Relaxed point defects in Ti5Si4 (Pnma)

Each is one defect in a periodic cell, named by the atoms that it adds and removes. Nearby atoms may have rearranged, and its site needn't be the most stable one. Unless it was free, the lattice is the bulk crystal's, which may come from another functional.

Sr in place of one Ti atom (Si32SrTi39), relaxed in r2SCAN:
72
Lattice="-6.4884 0 6.6197 0 0 13.2394 0 12.6384 0" pbc="T T T"
Ti -1.059 1.626 1.121
Ti -1.056 4.756 1.12
Ti -0.015 7.545 2.144
Si -1.942 9.474 2.372
Si -2.274 0.431 2.98
Si -2.117 5.851 3.084
Ti -2.191 3.198 3.26
Si -0.259 9.506 4.019
Sr -0.011 1.081 4.418
Ti -2.203 7.918 4.452
Ti -2.253 11.044 4.474
Ti -3.287 1.216 5.45
Ti -3.254 5.152 5.452
Si -1.346 3.251 5.697
Si -3.503 9.46 5.906
Si -1.128 6.809 6.393
Si -1.155 12.058 6.514
Ti -5.42 3.174 6.625
Ti -1.066 9.45 6.606
Si -5.367 5.845 6.841
Si -5.376 0.486 6.867
Si -2.993 3.179 7.337
Si -5.174 9.441 7.552
Ti -1.03 1.6 7.77
Ti -1.045 4.758 7.778
Ti -3.25 7.526 7.789
Ti -3.247 11.365 7.795
Ti -6.472 11.344 8.688
Ti -4.236 1.604 8.779
Ti -4.252 4.765 8.767
Ti -0.011 7.521 8.762
Ti -0.015 11.382 8.81
Si -1.929 9.442 9
Si -6.208 3.24 9.146
Si -2.08 0.472 9.715
Si -2.101 5.852 9.712
Ti -2.168 3.17 9.895
Ti -4.3 9.445 9.95
Si -4.25 12.053 10.096
Si -4.377 6.808 10.153
Si -0.24 9.456 10.653
Si -4.503 3.241 10.869
Ti -6.475 5.132 11.087
Ti -2.205 7.907 11.079
Ti -2.163 11.017 11.075
Ti -3.226 1.219 12.071
Ti -3.211 5.156 12.078
Ti -5.458 7.926 12.086
Ti -5.414 11.01 12.132
Si -1.307 3.18 12.285
Si -3.485 9.462 12.533
Si -1.125 6.823 13.016
Si -1.145 12.163 13.016
Ti -1.055 9.478 13.223
Ti -5.427 3.192 13.28
Si -5.36 5.851 13.457
Si -5.311 0.395 13.581
Si -2.998 3.186 13.94
Si -5.185 9.452 14.193
Ti -3.248 7.535 14.412
Ti -3.286 11.383 14.414
Ti -4.315 1.641 15.414
Ti -4.287 4.751 15.399
Si -6.244 3.185 15.842
Ti -4.308 9.481 16.577
Si -4.366 6.814 16.767
Si -4.424 12.164 16.782
Si -4.552 3.191 17.49
Ti -6.47 1.227 17.731
Ti -6.475 5.125 17.719
Ti -5.445 7.901 18.708
Ti -5.452 11.04 18.734
